Relaxed surfaces of Sr3Ir8Ge7Si (P4mm)

Miller indices refer to the conventional cell with roughly a = 4.2 Å, c = 21.1 Å. A slab's termination, or an adsorbate's site, needn't be the most stable one. Unless it was free, the lattice is the bulk crystal's, which may come from another functional.

A (001) slab (7 Ge, 8 Ir, 1 Si and 3 Sr atoms), relaxed in RPBE with the first 9 atoms held:
19
Lattice="4.2207 0 0 0 4.2207 0 0 0 34.5668" pbc="T T F"
Ge 2.11 2.11 6.586
Ir 2.11 0 7.902
Ir 0 2.11 7.902
Ge 0 0 9.158
Sr 2.11 2.11 10.544
Ge 0 0 12.017
Ir 2.11 0 13.329
Ir 0 2.11 13.329
Ge 2.11 2.11 14.647
Sr 0 0 16.114
Ge 2.11 2.11 17.581
Ir 2.11 0 18.903
Ir 0 2.11 18.903
Ge 0 0 20.217
Sr 2.11 2.11 21.644
Ge 0 0 23.05
Ir 2.11 0 24.341
Ir 0 2.11 24.341
Si 2.11 2.11 25.447

A (001) slab with H added as an adsorbate (28 Ge, 1 H, 32 Ir, 4 Si and 12 Sr atoms), relaxed in RPBE with the first 36 atoms held:
77
Lattice="8.4413 0 0 0 8.4413 0 0 0 34.5668" pbc="T T F"
Ge 2.11 2.11 6.586
Ge 6.331 2.11 6.586
Ge 2.11 6.331 6.586
Ge 6.331 6.331 6.586
Ir 2.11 0 7.902
Ir 6.331 0 7.902
Ir 0 2.11 7.902
Ir 4.221 2.11 7.902
Ir 2.11 4.221 7.902
Ir 6.331 4.221 7.902
Ir 0 6.331 7.902
Ir 4.221 6.331 7.902
Ge 0 0 9.158
Ge 4.221 0 9.158
Ge 0 4.221 9.158
Ge 4.221 4.221 9.158
Sr 2.11 2.11 10.544
Sr 6.331 2.11 10.544
Sr 2.11 6.331 10.544
Sr 6.331 6.331 10.544
Ge 0 0 12.017
Ge 4.221 0 12.017
Ge 0 4.221 12.017
Ge 4.221 4.221 12.017
Ir 2.11 0 13.329
Ir 6.331 0 13.329
Ir 0 2.11 13.329
Ir 4.221 2.11 13.329
Ir 2.11 4.221 13.329
Ir 6.331 4.221 13.329
Ir 0 6.331 13.329
Ir 4.221 6.331 13.329
Ge 2.11 2.11 14.647
Ge 6.331 2.11 14.647
Ge 2.11 6.331 14.647
Ge 6.331 6.331 14.647
Sr 4.223 4.223 16.124
Sr 8.439 4.223 16.124
Sr 4.223 8.439 16.124
Sr 8.439 8.439 16.124
Ge 2.11 2.11 17.583
Ge 6.331 2.11 17.595
Ge 2.11 6.331 17.595
Ge 6.331 6.331 17.601
Ir 2.11 0.002 18.913
Ir 6.331 0 18.92
Ir 0.002 2.11 18.913
Ir 4.219 2.11 18.913
Ir 2.11 4.219 18.913
Ir 6.331 4.22 18.92
Ir 0 6.331 18.92
Ir 4.22 6.331 18.92
Ge 0.004 0.004 20.226
Ge 4.217 0.004 20.226
Ge 0.004 4.217 20.226
Ge 4.217 4.217 20.226
Sr 2.11 2.11 21.687
Sr 6.331 2.11 21.658
Sr 2.11 6.331 21.658
Sr 6.331 6.331 21.697
Ge 0.014 0.014 23.127
Ge 4.207 0.014 23.127
Ge 0.014 4.207 23.127
Ge 4.207 4.207 23.127
Ir 6.331 0.014 24.399
Ir 4.236 2.11 24.437
Ir 8.426 2.11 24.437
Ir 2.11 4.236 24.437
Ir 6.331 4.206 24.399
Ir 0.014 6.331 24.399
Ir 4.206 6.331 24.399
Ir 2.11 8.426 24.437
Si 6.331 6.331 25.49
Si 2.11 2.11 25.573
Si 6.331 2.11 25.566
Si 2.11 6.331 25.566
H 2.11 2.11 27.076

A (001) slab with H added as an adsorbate (28 Ge, 1 H, 32 Ir, 4 Si and 12 Sr atoms), relaxed in RPBE with the first 40 atoms held:
77
Lattice="8.4413 0 0 0 8.4413 0 0 0 34.5668" pbc="T T F"
Si 2.11 2.11 6.612
Si 6.331 2.11 6.612
Si 2.11 6.331 6.612
Si 6.331 6.331 6.612
Ir 2.11 0 7.719
Ir 6.331 0 7.719
Ir 0 2.11 7.719
Ir 4.221 2.11 7.719
Ir 2.11 4.221 7.719
Ir 6.331 4.221 7.719
Ir 0 6.331 7.719
Ir 4.221 6.331 7.719
Ge 0 0 9.013
Ge 4.221 0 9.013
Ge 0 4.221 9.013
Ge 4.221 4.221 9.013
Sr 2.11 2.11 10.407
Sr 6.331 2.11 10.407
Sr 2.11 6.331 10.407
Sr 6.331 6.331 10.407
Ge 0 0 11.877
Ge 4.221 0 11.877
Ge 0 4.221 11.877
Ge 4.221 4.221 11.877
Ir 2.11 0 13.189
Ir 6.331 0 13.189
Ir 0 2.11 13.189
Ir 4.221 2.11 13.189
Ir 2.11 4.221 13.189
Ir 6.331 4.221 13.189
Ir 0 6.331 13.189
Ir 4.221 6.331 13.189
Ge 2.11 2.11 14.508
Ge 6.331 2.11 14.508
Ge 2.11 6.331 14.508
Ge 6.331 6.331 14.508
Sr 0 0 15.963
Sr 4.221 0 15.963
Sr 0 4.221 15.963
Sr 4.221 4.221 15.963
Ge 2.11 2.11 17.424
Ge 6.331 2.11 17.435
Ge 2.11 6.331 17.435
Ge 6.331 6.331 17.438
Ir 2.11 0.003 18.751
Ir 6.331 0 18.753
Ir 0.003 2.11 18.751
Ir 4.218 2.11 18.751
Ir 2.11 4.218 18.751
Ir 6.331 4.22 18.753
Ir 0 6.331 18.753
Ir 4.22 6.331 18.753
Ge 0.001 0.001 20.061
Ge 4.219 0.001 20.061
Ge 0.001 4.219 20.061
Ge 4.219 4.219 20.061
Sr 2.11 2.11 21.523
Sr 6.331 2.11 21.492
Sr 2.11 6.331 21.492
Sr 6.331 6.331 21.536
Ge 0.013 0.013 22.947
Ge 4.208 0.013 22.947
Ge 0.013 4.208 22.947
Ge 4.208 4.208 22.947
Ir 6.331 0.018 24.185
Ir 4.25 2.11 24.23
Ir 8.412 2.11 24.23
Ir 2.11 4.25 24.23
Ir 6.331 4.202 24.185
Ir 0.018 6.331 24.185
Ir 4.202 6.331 24.185
Ir 2.11 8.412 24.23
Ge 2.11 2.11 25.488
Ge 6.331 6.331 25.493
Ge 6.331 2.11 25.576
Ge 2.11 6.331 25.576
H 2.11 2.11 27.045

A (001) slab with CO added as an adsorbate (1 C, 28 Ge, 32 Ir, 1 O, 4 Si and 12 Sr atoms), relaxed in RPBE with the first 36 atoms held:
78
Lattice="8.4413 0 0 0 8.4413 0 0 0 34.5668" pbc="T T F"
Ge 2.11 2.11 6.586
Ge 6.331 2.11 6.586
Ge 2.11 6.331 6.586
Ge 6.331 6.331 6.586
Ir 2.11 0 7.902
Ir 6.331 0 7.902
Ir 0 2.11 7.902
Ir 4.221 2.11 7.902
Ir 2.11 4.221 7.902
Ir 6.331 4.221 7.902
Ir 0 6.331 7.902
Ir 4.221 6.331 7.902
Ge 0 0 9.158
Ge 4.221 0 9.158
Ge 0 4.221 9.158
Ge 4.221 4.221 9.158
Sr 2.11 2.11 10.544
Sr 6.331 2.11 10.544
Sr 2.11 6.331 10.544
Sr 6.331 6.331 10.544
Ge 0 0 12.017
Ge 4.221 0 12.017
Ge 0 4.221 12.017
Ge 4.221 4.221 12.017
Ir 2.11 0 13.329
Ir 6.331 0 13.329
Ir 0 2.11 13.329
Ir 4.221 2.11 13.329
Ir 2.11 4.221 13.329
Ir 6.331 4.221 13.329
Ir 0 6.331 13.329
Ir 4.221 6.331 13.329
Ge 2.11 2.11 14.647
Ge 6.331 2.11 14.647
Ge 2.11 6.331 14.647
Ge 6.331 6.331 14.647
Sr 4.222 4.222 16.122
Sr 8.44 4.222 16.122
Sr 4.222 8.44 16.122
Sr 8.44 8.44 16.122
Ge 2.11 2.11 17.592
Ge 6.331 2.11 17.592
Ge 2.11 6.331 17.592
Ge 6.331 6.331 17.592
Ir 2.11 0 18.915
Ir 6.331 -0.001 18.91
Ir 0 2.11 18.915
Ir 4.221 2.11 18.915
Ir 2.11 4.221 18.915
Ir 6.331 4.221 18.91
Ir 0 6.331 18.91
Ir 4.221 6.331 18.91
Ge 4.222 4.222 20.225
Ge 8.44 4.222 20.225
Ge 4.222 8.44 20.225
Ge 8.44 8.44 20.225
Sr 2.11 2.11 21.676
Sr 6.331 2.11 21.657
Sr 2.111 6.331 21.657
Sr 6.331 6.331 21.697
Ge 0.022 0.022 23.118
Ge 4.199 0.022 23.118
Ge 0.022 4.199 23.118
Ge 4.199 4.199 23.118
Ir 6.331 0.009 24.389
Ir 6.331 4.212 24.389
Ir 0.009 6.331 24.389
Ir 4.212 6.331 24.389
Ir 4.248 2.11 24.451
Ir 8.415 2.11 24.451
Ir 2.111 4.248 24.451
Ir 2.111 8.414 24.451
Si 2.111 2.11 25.478
Si 6.331 6.331 25.479
Si 6.331 2.11 25.578
Si 2.111 6.331 25.578
C 2.114 2.11 27.359
O 2.116 2.11 28.513

A (001) slab with CO added as an adsorbate (1 C, 28 Ge, 32 Ir, 1 O, 4 Si and 12 Sr atoms), relaxed in RPBE with the first 40 atoms held:
78
Lattice="8.4413 0 0 0 8.4413 0 0 0 34.5668" pbc="T T F"
Si 2.11 2.11 6.612
Si 6.331 2.11 6.612
Si 2.11 6.331 6.612
Si 6.331 6.331 6.612
Ir 2.11 0 7.719
Ir 6.331 0 7.719
Ir 0 2.11 7.719
Ir 4.221 2.11 7.719
Ir 2.11 4.221 7.719
Ir 6.331 4.221 7.719
Ir 0 6.331 7.719
Ir 4.221 6.331 7.719
Ge 0 0 9.013
Ge 4.221 0 9.013
Ge 0 4.221 9.013
Ge 4.221 4.221 9.013
Sr 2.11 2.11 10.407
Sr 6.331 2.11 10.407
Sr 2.11 6.331 10.407
Sr 6.331 6.331 10.407
Ge 0 0 11.877
Ge 4.221 0 11.877
Ge 0 4.221 11.877
Ge 4.221 4.221 11.877
Ir 2.11 0 13.189
Ir 6.331 0 13.189
Ir 0 2.11 13.189
Ir 4.221 2.11 13.189
Ir 2.11 4.221 13.189
Ir 6.331 4.221 13.189
Ir 0 6.331 13.189
Ir 4.221 6.331 13.189
Ge 2.11 2.11 14.508
Ge 6.331 2.11 14.508
Ge 2.11 6.331 14.508
Ge 6.331 6.331 14.508
Sr 0 0 15.963
Sr 4.221 0 15.963
Sr 0 4.221 15.963
Sr 4.221 4.221 15.963
Ge 2.11 2.11 17.449
Ge 6.331 2.11 17.449
Ge 2.11 6.331 17.449
Ge 6.331 6.331 17.449
Ir 2.11 0 18.767
Ir 6.331 0 18.767
Ir 0 2.11 18.767
Ir 4.221 2.11 18.768
Ir 2.11 4.221 18.768
Ir 6.331 4.221 18.767
Ir 0 6.331 18.767
Ir 4.221 6.331 18.767
Ge 0 0 20.079
Ge 4.22 0 20.079
Ge 0 4.22 20.079
Ge 4.221 4.221 20.079
Sr 2.11 2.11 21.518
Sr 6.331 2.11 21.518
Sr 2.11 6.331 21.518
Sr 6.331 6.331 21.518
Ge 0 0 22.92
Ge 4.22 0 22.92
Ge 0 4.22 22.92
Ge 4.22 4.22 22.92
Ir 2.11 0 24.173
Ir 6.331 0 24.173
Ir 0 2.11 24.173
Ir 4.22 2.11 24.173
Ir 2.11 4.22 24.173
Ir 6.331 4.22 24.173
Ir 0 6.331 24.173
Ir 4.22 6.331 24.173
Ge 2.11 2.11 25.501
Ge 6.331 2.11 25.501
Ge 2.11 6.331 25.501
Ge 6.33 6.33 25.501
C 0.028 0.028 29.679
O 7.666 7.666 29.777
